Relaxed structures from a DFT study of CH2F2 adsorbed on bare TiN(100)

They can include metastable forms and reference structures, such as a clean host or a free molecule. Learned potentials proposed many of the starting structures, and made any amorphous part.

A slab (CF2H2N52Ti52), relaxed in r2SCAN+rVV10 with the first 52 atoms held:
109
Lattice="10.77 0 0 0 10.77 0 0 0 23" pbc="T T F"
N 0 0 5
Ti 2.071 0.414 5
N 4.142 0.828 5
Ti 6.213 1.243 5
N 8.285 1.657 5
Ti 10.356 2.071 5
N 1.657 2.485 5
Ti 3.728 2.9 5
N 5.799 3.314 5
Ti 7.87 3.728 5
N 9.941 4.142 5
Ti 1.243 4.557 5
N 3.314 4.971 5
Ti 5.385 5.385 5
N 7.456 5.799 5
Ti 9.527 6.213 5
N 0.828 6.628 5
Ti 2.9 7.042 5
N 4.971 7.456 5
Ti 7.042 7.87 5
N 9.113 8.285 5
Ti 0.414 8.699 5
N 2.485 9.113 5
Ti 4.557 9.527 5
N 6.628 9.941 5
Ti 8.699 10.356 5
Ti 0 0 7.112
N 2.071 0.414 7.112
Ti 4.142 0.828 7.112
N 6.213 1.243 7.112
Ti 8.285 1.657 7.112
N 10.356 2.071 7.112
Ti 1.657 2.485 7.112
N 3.728 2.9 7.112
Ti 5.799 3.314 7.112
N 7.87 3.728 7.112
Ti 9.941 4.142 7.112
N 1.243 4.557 7.112
Ti 3.314 4.971 7.112
N 5.385 5.385 7.112
Ti 7.456 5.799 7.112
N 9.527 6.213 7.112
Ti 0.828 6.628 7.112
N 2.9 7.042 7.112
Ti 4.971 7.456 7.112
N 7.042 7.87 7.112
Ti 9.113 8.285 7.112
N 0.414 8.699 7.112
Ti 2.485 9.113 7.112
N 4.557 9.527 7.112
Ti 6.628 9.941 7.112
N 8.699 10.356 7.112
N 10.769 0 9.239
Ti 2.072 0.415 9.22
N 4.143 0.828 9.238
Ti 6.214 1.235 9.225
N 8.284 1.656 9.24
Ti 10.356 2.071 9.221
N 1.657 2.486 9.238
Ti 3.728 2.902 9.219
N 5.799 3.313 9.24
Ti 7.87 3.725 9.22
N 9.941 4.142 9.238
Ti 1.244 4.557 9.221
N 3.314 4.972 9.24
Ti 5.383 5.391 9.225
N 7.455 5.8 9.238
Ti 9.527 6.212 9.22
N 0.83 6.628 9.239
Ti 2.905 7.043 9.227
N 4.971 7.456 9.239
Ti 7.036 7.875 9.23
N 9.112 8.284 9.238
Ti 0.414 8.699 9.217
N 2.487 9.114 9.238
Ti 4.562 9.523 9.223
N 6.628 9.941 9.239
Ti 8.693 10.355 9.225
Ti 0 0.001 11.229
Ti 4.14 0.83 11.227
Ti 8.284 1.657 11.231
Ti 1.657 2.485 11.229
Ti 5.798 3.312 11.229
Ti 9.943 4.143 11.229
Ti 3.315 4.971 11.231
Ti 7.457 5.79 11.223
Ti 0.83 6.628 11.229
Ti 9.122 8.285 11.223
Ti 2.482 9.114 11.226
Ti 4.967 7.459 11.252
Ti 6.624 9.944 11.252
N 2.07 0.416 11.383
N 6.211 1.244 11.386
N 10.356 2.071 11.384
N 3.727 2.901 11.383
N 7.871 3.727 11.384
N 1.243 4.556 11.384
N 5.388 5.382 11.386
N 9.528 6.212 11.387
N 2.897 7.043 11.386
N 7.047 7.867 11.378
N 0.414 8.699 11.384
N 4.548 9.533 11.354
N 8.703 10.355 11.385
F 5.155 7.789 13.764
F 6.395 9.634 13.766
H 7.15 7.787 13.93
C 6.292 8.363 14.272
H 6.174 8.442 15.352

A slab (CF2H2N52Ti52), relaxed in r2SCAN+rVV10 with the first 52 atoms held:
109
Lattice="10.77 0 0 0 10.77 0 0 0 23" pbc="T T F"
N 0 0 5
Ti 2.071 0.414 5
N 4.142 0.828 5
Ti 6.213 1.243 5
N 8.285 1.657 5
Ti 10.356 2.071 5
N 1.657 2.485 5
Ti 3.728 2.9 5
N 5.799 3.314 5
Ti 7.87 3.728 5
N 9.941 4.142 5
Ti 1.243 4.557 5
N 3.314 4.971 5
Ti 5.385 5.385 5
N 7.456 5.799 5
Ti 9.527 6.213 5
N 0.828 6.628 5
Ti 2.9 7.042 5
N 4.971 7.456 5
Ti 7.042 7.87 5
N 9.113 8.285 5
Ti 0.414 8.699 5
N 2.485 9.113 5
Ti 4.557 9.527 5
N 6.628 9.941 5
Ti 8.699 10.356 5
Ti 0 0 7.112
N 2.071 0.414 7.112
Ti 4.142 0.828 7.112
N 6.213 1.243 7.112
Ti 8.285 1.657 7.112
N 10.356 2.071 7.112
Ti 1.657 2.485 7.112
N 3.728 2.9 7.112
Ti 5.799 3.314 7.112
N 7.87 3.728 7.112
Ti 9.941 4.142 7.112
N 1.243 4.557 7.112
Ti 3.314 4.971 7.112
N 5.385 5.385 7.112
Ti 7.456 5.799 7.112
N 9.527 6.213 7.112
Ti 0.828 6.628 7.112
N 2.9 7.042 7.112
Ti 4.971 7.456 7.112
N 7.042 7.87 7.112
Ti 9.113 8.285 7.112
N 0.414 8.699 7.112
Ti 2.485 9.113 7.112
N 4.557 9.527 7.112
Ti 6.628 9.941 7.112
N 8.699 10.356 7.112
Ti 2.072 0.414 9.22
N 4.143 0.828 9.238
Ti 6.214 1.243 9.221
N 8.285 1.656 9.239
Ti 10.355 2.071 9.217
N 1.656 2.487 9.239
Ti 3.728 2.901 9.221
N 5.799 3.314 9.239
Ti 7.869 3.729 9.22
N 9.941 4.144 9.238
Ti 1.242 4.563 9.226
N 3.313 4.971 9.24
Ti 5.383 5.385 9.22
N 7.457 5.799 9.239
Ti 9.531 6.219 9.223
N 0.828 6.628 9.239
Ti 2.893 7.04 9.225
N 4.971 7.456 9.24
Ti 7.049 7.871 9.226
N 9.113 8.285 9.239
Ti 0.41 8.693 9.23
N 2.485 9.113 9.238
Ti 4.56 9.527 9.22
N 6.629 9.941 9.24
Ti 8.699 10.35 9.226
N 0 10.769 9.238
Ti -0.001 0.009 11.223
Ti 4.142 0.83 11.229
Ti 8.284 1.657 11.229
Ti 1.657 2.487 11.229
Ti 5.799 3.314 11.229
Ti 9.94 4.139 11.226
Ti 3.314 4.972 11.231
Ti 7.454 5.797 11.227
Ti 4.973 7.455 11.229
Ti 2.494 9.114 11.223
Ti 6.628 9.941 11.231
Ti 0.826 6.624 11.252
Ti 9.11 8.281 11.252
N 2.072 0.415 11.388
N 6.213 1.243 11.384
N 10.356 2.071 11.384
N 3.728 2.9 11.384
N 7.869 3.727 11.384
N 1.242 4.554 11.385
N 5.384 5.384 11.383
N 9.522 6.205 11.354
N 2.903 7.045 11.386
N 7.04 7.868 11.386
N 0.418 8.704 11.377
N 4.558 9.528 11.384
N 8.7 10.36 11.385
F 0.496 6.823 13.766
F 9.416 8.055 13.763
H 0.49 8.82 13.918
C 10.688 7.961 14.268
H 10.611 7.85 15.348

A slab (CF2H2N52Ti52), relaxed in rev-vdW-DF2 with the first 52 atoms held:
109
Lattice="10.7851 0 0 0 10.7851 0 0 0 23.0322" pbc="T T F"
N 0 0 5.007
Ti 2.074 0.415 5.007
N 4.148 0.829 5.007
Ti 6.222 1.245 5.007
N 8.297 1.659 5.007
Ti 10.37 2.074 5.007
N 1.659 2.489 5.007
Ti 3.733 2.904 5.007
N 5.807 3.319 5.007
Ti 7.881 3.733 5.007
N 9.955 4.148 5.007
Ti 1.245 4.563 5.007
N 3.319 4.978 5.007
Ti 5.393 5.393 5.007
N 7.466 5.807 5.007
Ti 9.54 6.222 5.007
N 0.829 6.637 5.007
Ti 2.904 7.052 5.007
N 4.978 7.466 5.007
Ti 7.052 7.881 5.007
N 9.126 8.297 5.007
Ti 0.415 8.711 5.007
N 2.489 9.126 5.007
Ti 4.563 9.54 5.007
N 6.637 9.955 5.007
Ti 8.711 10.37 5.007
Ti 0 0 7.122
N 2.074 0.415 7.122
Ti 4.148 0.829 7.122
N 6.222 1.245 7.122
Ti 8.297 1.659 7.122
N 10.37 2.074 7.122
Ti 1.659 2.489 7.122
N 3.733 2.904 7.122
Ti 5.807 3.319 7.122
N 7.881 3.733 7.122
Ti 9.955 4.148 7.122
N 1.245 4.563 7.122
Ti 3.319 4.978 7.122
N 5.393 5.393 7.122
Ti 7.466 5.807 7.122
N 9.54 6.222 7.122
Ti 0.829 6.637 7.122
N 2.904 7.052 7.122
Ti 4.978 7.466 7.122
N 7.052 7.881 7.122
Ti 9.126 8.297 7.122
N 0.415 8.711 7.122
Ti 2.489 9.126 7.122
N 4.563 9.54 7.122
Ti 6.637 9.955 7.122
N 8.711 10.37 7.122
Ti 2.073 0.415 9.229
Ti 6.221 1.25 9.235
Ti 10.368 2.074 9.229
Ti 3.737 2.909 9.232
Ti 7.876 3.732 9.233
Ti 1.25 4.564 9.234
Ti 5.389 5.387 9.239
Ti 9.543 6.222 9.229
Ti 2.904 7.047 9.234
Ti 7.053 7.881 9.229
Ti 0.415 8.711 9.23
Ti 4.563 9.541 9.227
Ti 8.711 10.371 9.23
N 0 0.001 9.252
N 4.148 0.831 9.252
N 8.295 1.66 9.253
N 1.66 2.489 9.252
N 5.807 3.318 9.252
N 9.956 4.148 9.253
N 3.319 4.978 9.252
N 7.466 5.807 9.251
N 0.831 6.637 9.253
N 4.978 7.465 9.251
N 9.126 8.296 9.252
N 2.489 9.125 9.252
N 6.637 9.957 9.252
Ti 0 0 11.244
Ti 4.147 0.827 11.242
Ti 8.296 1.66 11.245
Ti 1.658 2.487 11.242
Ti 9.957 4.147 11.244
Ti 7.475 5.809 11.238
Ti 0.829 6.637 11.245
Ti 4.977 7.475 11.238
Ti 9.126 8.298 11.244
Ti 2.488 9.126 11.244
Ti 6.637 9.957 11.244
Ti 5.805 3.315 11.263
Ti 3.316 4.975 11.262
N 2.073 0.414 11.397
N 6.222 1.242 11.398
N 10.37 2.073 11.397
N 3.729 2.897 11.372
N 7.884 3.735 11.399
N 1.243 4.561 11.398
N 5.396 5.397 11.396
N 9.541 6.223 11.398
N 2.904 7.055 11.398
N 7.053 7.882 11.401
N 0.415 8.711 11.398
N 4.563 9.54 11.398
N 8.711 10.37 11.398
F 5.481 3.507 13.87
F 3.618 4.748 13.87
H 5.478 5.521 13.971
C 4.908 4.665 14.357
H 4.853 4.582 15.45

A slab (CF2H2N52Ti52), relaxed in vdW-DF2 with the first 52 atoms held:
109
Lattice="11.0371 0 0 0 11.0371 0 0 0 23.5704" pbc="T T F"
N 0 0 5.124
Ti 2.122 0.424 5.124
N 4.245 0.849 5.124
Ti 6.367 1.274 5.124
N 8.491 1.698 5.124
Ti 10.613 2.122 5.124
N 1.698 2.547 5.124
Ti 3.821 2.972 5.124
N 5.943 3.396 5.124
Ti 8.065 3.821 5.124
N 10.188 4.245 5.124
Ti 1.274 4.67 5.124
N 3.396 5.094 5.124
Ti 5.519 5.519 5.124
N 7.641 5.943 5.124
Ti 9.763 6.367 5.124
N 0.849 6.792 5.124
Ti 2.972 7.217 5.124
N 5.094 7.641 5.124
Ti 7.217 8.065 5.124
N 9.339 8.491 5.124
Ti 0.424 8.915 5.124
N 2.547 9.339 5.124
Ti 4.67 9.763 5.124
N 6.792 10.188 5.124
Ti 8.915 10.613 5.124
Ti 0 0 7.288
N 2.122 0.424 7.288
Ti 4.245 0.849 7.288
N 6.367 1.274 7.288
Ti 8.491 1.698 7.288
N 10.613 2.122 7.288
Ti 1.698 2.547 7.288
N 3.821 2.972 7.288
Ti 5.943 3.396 7.288
N 8.065 3.821 7.288
Ti 10.188 4.245 7.288
N 1.274 4.67 7.288
Ti 3.396 5.094 7.288
N 5.519 5.519 7.288
Ti 7.641 5.943 7.288
N 9.763 6.367 7.288
Ti 0.849 6.792 7.288
N 2.972 7.217 7.288
Ti 5.094 7.641 7.288
N 7.217 8.065 7.288
Ti 9.339 8.491 7.288
N 0.424 8.915 7.288
Ti 2.547 9.339 7.288
N 4.67 9.763 7.288
Ti 6.792 10.188 7.288
N 8.915 10.613 7.288
Ti 2.121 0.425 9.447
Ti 10.61 2.123 9.447
Ti 9.767 6.367 9.447
Ti 7.218 8.065 9.447
Ti 0.424 8.915 9.448
Ti 4.669 9.764 9.444
Ti 8.914 10.614 9.448
N 0 0 9.479
N 4.244 0.85 9.479
Ti 6.367 1.28 9.454
N 8.489 1.699 9.48
N 1.698 2.547 9.479
Ti 3.825 2.978 9.454
N 5.943 3.396 9.478
Ti 8.058 3.819 9.452
N 10.188 4.245 9.481
Ti 1.281 4.67 9.453
N 3.396 5.094 9.478
Ti 5.513 5.512 9.461
N 7.641 5.942 9.479
N 0.85 6.792 9.48
Ti 2.972 7.21 9.453
N 5.095 7.64 9.479
N 9.339 8.49 9.479
N 2.547 9.338 9.48
N 6.792 10.189 9.48
Ti 0.001 0 11.515
Ti 4.243 0.844 11.512
Ti 8.492 1.699 11.516
Ti 1.696 2.544 11.512
Ti 5.942 3.39 11.534
Ti 10.19 4.244 11.516
Ti 3.391 5.092 11.534
Ti 7.65 5.945 11.51
Ti 0.847 6.792 11.516
Ti 5.094 7.651 11.51
Ti 9.338 8.492 11.515
Ti 2.546 9.338 11.515
Ti 6.793 10.191 11.515
N 3.816 2.964 11.627
N 2.121 0.423 11.653
N 6.367 1.271 11.654
N 10.612 2.121 11.653
N 8.069 3.823 11.655
N 1.271 4.668 11.655
N 5.522 5.524 11.654
N 9.764 6.369 11.654
N 2.972 7.22 11.654
N 7.218 8.067 11.656
N 0.424 8.915 11.653
N 4.67 9.763 11.653
N 8.915 10.613 11.653
F 5.597 3.582 14.21
F 3.707 4.843 14.215
H 5.578 5.6 14.383
C 5.008 4.743 14.732
H 4.931 4.623 15.808
